Relaxed surfaces of MgHfZr4N6 (R-3m)

Miller indices refer to the conventional cell with roughly a = 3.2 Å, c = 47.8 Å. A slab's termination, or an adsorbate's site, needn't be the most stable one. Unless it was free, the lattice is the bulk crystal's, which may come from another functional.

A (10-14) slab (4 Hf, 4 Mg, 24 N and 16 Zr atoms), relaxed in r2SCAN:
48
Lattice="3.206 0 0 0 16.327 0 0 0 27.9409" pbc="T T F"
Zr 0 10.48 7.744
N 1.603 12.01 8.116
N 1.603 9.213 8.765
Zr 0 13.406 8.827
N 1.603 14.833 9.407
Mg 0 0.017 10.03
Hf 0 8.321 9.968
Zr 1.603 11.053 10.284
N 1.603 1.502 10.525
N 0 12.628 10.824
Zr 0 2.796 11.131
N 1.603 7.226 11.055
N 0 9.808 11.462
Zr 1.603 14.091 11.474
N 1.603 4.34 11.658
N 0 15.471 12.106
Zr 0 5.931 12.172
Hf 1.603 8.769 12.643
Mg 1.603 0.62 12.654
Zr 0 11.647 12.986
N 0 2.129 13.146
N 1.603 13.203 13.577
Zr 1.603 3.586 13.762
N 0 7.779 13.77
N 1.603 10.437 14.171
Zr 0 14.63 14.179
N 0 5.013 14.364
N 1.603 16.086 14.795
Zr 1.603 6.568 14.955
Mg 0 1.269 15.287
Hf 0 9.447 15.298
N 1.603 2.745 15.835
Zr 1.603 12.285 15.769
N 0 13.876 16.283
Zr 0 4.124 16.467
N 1.603 8.407 16.479
Zr 1.603 15.42 16.81
N 0 10.99 16.886
N 1.603 5.587 17.117
N 0 0.387 17.416
Zr 0 7.163 17.657
Mg 1.603 1.872 17.911
Hf 1.603 9.894 17.973
N 0 3.382 18.534
Zr 1.603 4.81 19.114
N 0 9.002 19.176
N 0 6.206 19.825
Zr 1.603 7.736 20.197

A (10-17) slab (4 Hf, 4 Mg, 24 N and 16 Zr atoms), relaxed in r2SCAN with the first 22 atoms held:
48
Lattice="3.206 0 0 -1.603 17.1708 0 0 0 26.7658" pbc="T T F"
Mg 0 0 11.517
N 0 9.897 11.483
N 1.603 7.274 11.552
N 1.603 1.586 11.87
Zr 0 3.075 12.263
N 1.603 4.609 12.638
Zr 0 11.956 12.643
Hf 1.603 9.109 12.803
Zr 0 6.262 12.963
N 1.603 13.61 12.968
Zr 0 15.144 13.343
N 1.603 16.632 13.736
Mg 1.603 1.048 14.089
N 0 8.321 14.123
N 1.603 10.945 14.054
N 0 2.634 14.442
Zr 1.603 4.122 14.835
N 0 5.656 15.209
Zr 1.603 13.003 15.214
Hf 0 10.157 15.374
Zr 1.603 7.31 15.535
N 0 14.657 15.539
Zr 0 9.98 7.7
N 1.603 11.546 7.808
Zr 0 13.044 8.288
N 1.603 14.545 8.628
N 1.603 8.899 8.908
Mg 0 16.19 9.038
N 0 0.554 9.341
Zr 1.603 1.958 9.758
N 0 3.554 10.034
Zr 1.603 10.919 10.109
Hf 0 8.056 10.166
N 0 12.592 10.373
Zr 1.603 5.149 10.475
Zr 1.603 14.139 10.785
N 0 15.613 11.186
Zr 1.603 16.258 15.845
N 1.603 0.478 16.269
Mg 0 2.048 16.562
N 0 11.932 16.593
N 1.603 9.325 16.706
N 1.603 3.714 17.018
Zr 0 5.197 17.32
N 1.603 6.705 17.877
Zr 0 8.302 18.02
Hf 1.603 11.011 17.964
N 0 10.172 18.97

A (1 0 -1 10) slab (5 Hf, 5 Mg, 30 N and 20 Zr atoms), relaxed in r2SCAN:
60
Lattice="3.206 0 0 0 18.3989 0 0 0 27.4336" pbc="T T F"
N 0 17.34 7.715
N 1.603 2.465 8.404
Zr 0 0.854 8.471
Zr 0 4.047 8.724
Hf 1.603 16.501 8.726
N 1.603 5.551 8.825
Mg 0 7.288 9.015
N 1.603 8.841 9.078
Zr 0 10.296 9.281
N 1.603 11.936 9.328
Zr 0 13.603 9.517
N 1.603 0.027 9.891
N 0 15.822 10.321
Zr 1.603 2.218 10.812
N 0 3.904 10.843
Zr 1.603 5.507 11.051
N 0 6.999 11.223
Hf 0 17.761 11.29
Mg 1.603 8.624 11.352
N 0 10.236 11.391
Zr 1.603 11.805 11.589
N 0 13.347 11.734
Zr 1.603 15.032 11.83
N 0 1.426 12.318
N 1.603 17.222 12.735
Zr 0 3.627 13.168
N 1.603 5.297 13.273
Zr 0 6.865 13.471
N 1.603 8.42 13.607
Hf 1.603 0.82 13.717
Mg 0 10.019 13.717
N 1.603 11.619 13.827
Zr 0 13.173 13.963
N 1.603 14.742 14.16
Zr 0 16.412 14.266
N 1.603 2.817 14.699
N 0 0.213 15.116
Zr 1.603 5.007 15.603
N 0 6.691 15.699
Zr 1.603 8.234 15.845
N 0 9.803 16.042
Hf 0 2.278 16.143
Mg 1.603 11.414 16.081
N 0 13.039 16.21
Zr 1.603 14.531 16.382
N 0 16.135 16.591
Zr 1.603 17.82 16.622
N 0 4.216 17.112
N 1.603 1.612 17.543
Zr 0 6.435 17.917
N 1.603 8.102 18.106
Zr 0 9.743 18.152
N 1.603 11.198 18.356
Mg 0 12.751 18.419
N 1.603 14.487 18.609
Hf 1.603 3.538 18.708
Zr 0 15.991 18.709
Zr 0 0.786 18.963
N 1.603 17.573 19.03
N 0 2.699 19.718

A (0001) slab (2 Hf, 2 Mg, 12 N and 8 Zr atoms), relaxed in r2SCAN:
24
Lattice="3.206 0 0 0 5.5529 0 0 0 30.9017" pbc="T T F"
Mg 0 0.132 7.733
N 1.603 4.723 8.791
N 0 1.786 8.984
Zr 0 3.654 9.891
Zr 1.603 0.95 10.145
N 1.603 2.811 11.346
N 0 5.519 11.395
Zr 0 1.863 12.774
Zr 1.603 4.621 12.754
N 0 0 14.224
N 1.603 2.776 14.218
Hf 1.603 0.925 15.451
Hf 0 3.702 15.451
N 0 1.851 16.678
N 1.603 4.628 16.683
Zr 1.603 2.783 18.147
Zr 0 5.541 18.128
N 0 1.885 19.507
N 1.603 4.593 19.555
Zr 1.603 0.901 20.757
Zr 0 3.75 21.01
N 0 0.065 21.918
N 1.603 2.681 22.111
Mg 0 1.719 23.169

A (10-14) slab (4 Hf, 4 Mg, 24 N and 16 Zr atoms), relaxed in RPBE:
48
Lattice="3.2333 0 0 0 16.4751 0 0 0 28.0504" pbc="T T F"
Zr 0 10.577 7.752
N 1.617 12.111 8.113
N 1.617 9.295 8.76
Zr 0 13.517 8.853
N 1.617 14.959 9.413
Mg 0 0.019 10.043
Hf 0 8.4 9.994
Zr 1.617 11.149 10.303
N 1.617 1.537 10.533
N 0 12.727 10.861
N 1.617 7.279 11.077
Zr 0 2.826 11.171
N 0 9.91 11.495
Zr 1.617 14.213 11.51
N 1.617 4.392 11.688
N 0 15.602 12.143
Zr 0 5.985 12.204
Mg 1.617 0.624 12.697
Hf 1.617 8.847 12.688
Zr 0 11.751 13.033
N 0 2.158 13.194
N 1.617 13.307 13.633
Zr 1.617 3.63 13.816
N 0 7.836 13.823
N 1.617 10.543 14.227
Zr 0 14.748 14.234
N 0 5.072 14.417
N 1.617 16.22 14.856
Zr 1.617 6.627 15.018
Mg 0 1.28 15.353
Hf 0 9.532 15.362
Zr 1.617 12.394 15.846
N 1.617 2.777 15.907
N 0 13.986 16.362
Zr 0 4.166 16.541
N 1.617 8.469 16.555
Zr 1.617 15.553 16.88
N 0 11.099 16.973
N 1.617 5.652 17.19
N 0 0.367 17.517
Zr 0 7.23 17.747
Mg 1.617 1.885 18.007
Hf 1.617 9.979 18.056
N 0 3.419 18.637
Zr 1.617 4.862 19.197
N 0 9.083 19.291
N 0 6.267 19.938
Zr 1.617 7.801 20.298

A (10-14) slab with H added as an adsorbate (1 H, 8 Hf, 8 Mg, 48 N and 32 Zr atoms), relaxed in RPBE with the first 48 atoms held:
97
Lattice="6.4666 0 0 0 16.4751 0 0 0 28.0504" pbc="T T F"
Zr 0 10.577 6.502
Zr 3.233 10.577 6.502
N 1.617 12.111 6.863
N 4.85 12.111 6.863
N 1.617 9.295 7.51
N 4.85 9.295 7.51
Zr 0 13.517 7.603
Zr 3.233 13.517 7.603
N 1.617 14.959 8.163
N 4.85 14.959 8.163
Hf 0 8.4 8.744
Hf 3.233 8.4 8.744
Mg 0 0.019 8.793
Mg 3.233 0.019 8.793
Zr 1.617 11.149 9.053
Zr 4.85 11.149 9.053
N 1.617 1.537 9.283
N 4.85 1.537 9.283
N 0 12.727 9.611
N 3.233 12.727 9.611
N 1.617 7.279 9.827
N 4.85 7.279 9.827
Zr 0 2.826 9.921
Zr 3.233 2.826 9.921
N 0 9.91 10.245
N 3.233 9.91 10.245
Zr 1.617 14.213 10.26
Zr 4.85 14.213 10.26
N 1.617 4.392 10.438
N 4.85 4.392 10.438
N 0 15.602 10.893
N 3.233 15.602 10.893
Zr 0 5.985 10.954
Zr 3.233 5.985 10.954
Mg 1.617 0.624 11.447
Mg 4.85 0.624 11.447
Hf 1.617 8.847 11.438
Hf 4.85 8.847 11.438
Zr 0 11.751 11.783
Zr 3.233 11.751 11.783
N 0 2.158 11.944
N 3.233 2.158 11.944
N 1.617 13.307 12.383
N 4.85 13.307 12.383
Zr 1.617 3.63 12.566
Zr 4.85 3.63 12.566
N 0 7.836 12.573
N 3.233 7.836 12.573
N 1.615 10.541 12.978
N 4.852 10.541 12.978
Zr 0 14.747 12.985
Zr 3.233 14.746 12.985
N 0 5.074 13.163
N 3.233 5.071 13.165
N 1.617 16.222 13.606
N 4.85 16.222 13.606
Zr 1.616 6.629 13.764
Zr 4.85 6.629 13.764
Mg 0 1.282 14.103
Mg 3.233 1.28 14.104
Hf 0 9.526 14.116
Hf 3.233 9.53 14.109
Zr 1.616 12.395 14.599
Zr 4.851 12.395 14.599
N 1.615 2.781 14.66
N 4.851 2.781 14.66
N 0 13.988 15.117
N 3.233 13.99 15.118
Zr 0 4.176 15.285
Zr 3.233 4.172 15.277
N 1.621 8.464 15.304
N 4.846 8.464 15.304
Zr 1.617 15.553 15.629
Zr 4.85 15.553 15.629
N 0 11.097 15.726
N 3.233 11.1 15.73
N 1.621 5.657 15.939
N 4.846 5.657 15.939
N 0 0.371 16.269
N 3.233 0.372 16.267
Zr 0 7.233 16.503
Zr 3.233 7.229 16.486
Mg 1.616 1.89 16.756
Mg 4.851 1.89 16.756
Hf 1.623 9.971 16.805
Hf 4.844 9.971 16.805
N 0 3.433 17.389
N 3.233 3.429 17.393
Zr 1.622 4.869 17.941
Zr 4.845 4.869 17.941
N 0 9.071 17.983
N 3.233 9.077 18.057
N 0 6.25 18.631
N 3.233 6.28 18.698
Zr 1.583 7.816 19.1
Zr 4.884 7.816 19.1
H 0 8.142 20.494

A (10-14) slab with H added as an adsorbate (1 H, 8 Hf, 8 Mg, 48 N and 32 Zr atoms), relaxed in RPBE with the first 48 atoms held:
97
Lattice="6.4666 0 0 0 16.4751 0 0 0 28.0504" pbc="T T F"
Zr 0 10.577 6.502
Zr 3.233 10.577 6.502
N 1.617 12.111 6.863
N 4.85 12.111 6.863
N 1.617 9.295 7.51
N 4.85 9.295 7.51
Zr 0 13.517 7.603
Zr 3.233 13.517 7.603
N 1.617 14.959 8.163
N 4.85 14.959 8.163
Hf 0 8.4 8.744
Hf 3.233 8.4 8.744
Mg 0 0.019 8.793
Mg 3.233 0.019 8.793
Zr 1.617 11.149 9.053
Zr 4.85 11.149 9.053
N 1.617 1.537 9.283
N 4.85 1.537 9.283
N 0 12.727 9.611
N 3.233 12.727 9.611
N 1.617 7.279 9.827
N 4.85 7.279 9.827
Zr 0 2.826 9.921
Zr 3.233 2.826 9.921
N 0 9.91 10.245
N 3.233 9.91 10.245
Zr 1.617 14.213 10.26
Zr 4.85 14.213 10.26
N 1.617 4.392 10.438
N 4.85 4.392 10.438
N 0 15.602 10.893
N 3.233 15.602 10.893
Zr 0 5.985 10.954
Zr 3.233 5.985 10.954
Mg 1.617 0.624 11.447
Mg 4.85 0.624 11.447
Hf 1.617 8.847 11.438
Hf 4.85 8.847 11.438
Zr 0 11.751 11.783
Zr 3.233 11.751 11.783
N 0 2.158 11.944
N 3.233 2.158 11.944
N 1.617 13.307 12.383
N 4.85 13.307 12.383
Zr 1.617 3.63 12.566
Zr 4.85 3.63 12.566
N 0 7.836 12.573
N 3.233 7.836 12.573
N 1.617 10.541 12.978
N 4.85 10.539 12.975
Zr 0 14.747 12.985
Zr 3.233 14.747 12.985
N 0.001 5.069 13.165
N 3.233 5.069 13.165
N 1.617 16.221 13.607
N 4.85 16.221 13.607
Zr 1.617 6.627 13.768
Zr 4.85 6.626 13.763
Mg 0 1.281 14.104
Mg 3.233 1.281 14.104
Hf 0.002 9.528 14.114
Hf 3.231 9.528 14.114
Zr 1.617 12.392 14.601
Zr 4.85 12.394 14.597
N 1.617 2.778 14.659
N 4.85 2.779 14.656
N 0 13.988 15.116
N 3.234 13.988 15.116
Zr 0.002 4.17 15.289
Zr 3.232 4.17 15.289
N 1.617 8.466 15.304
N 4.85 8.463 15.293
Zr 1.617 15.554 15.631
Zr 4.85 15.553 15.63
N 0 11.099 15.73
N 3.233 11.099 15.73
N 1.617 5.652 15.938
N 4.85 5.653 15.928
N 0 0.37 16.268
N 3.233 0.37 16.268
Zr 3.239 7.227 16.481
Zr 6.461 7.227 16.481
Mg 1.617 1.892 16.762
Mg 4.85 1.886 16.758
Hf 1.617 9.966 16.815
Hf 4.85 9.975 16.792
N 3.235 3.427 17.391
N 6.465 3.427 17.391
Zr 4.85 4.86 17.935
Zr 1.617 4.881 17.95
N 3.236 9.063 18.029
N 6.464 9.063 18.029
N 3.238 6.278 18.675
N 6.462 6.278 18.675
Zr 4.85 7.799 19.017
Zr 1.617 7.818 19.118
H 1.617 8.283 21.032
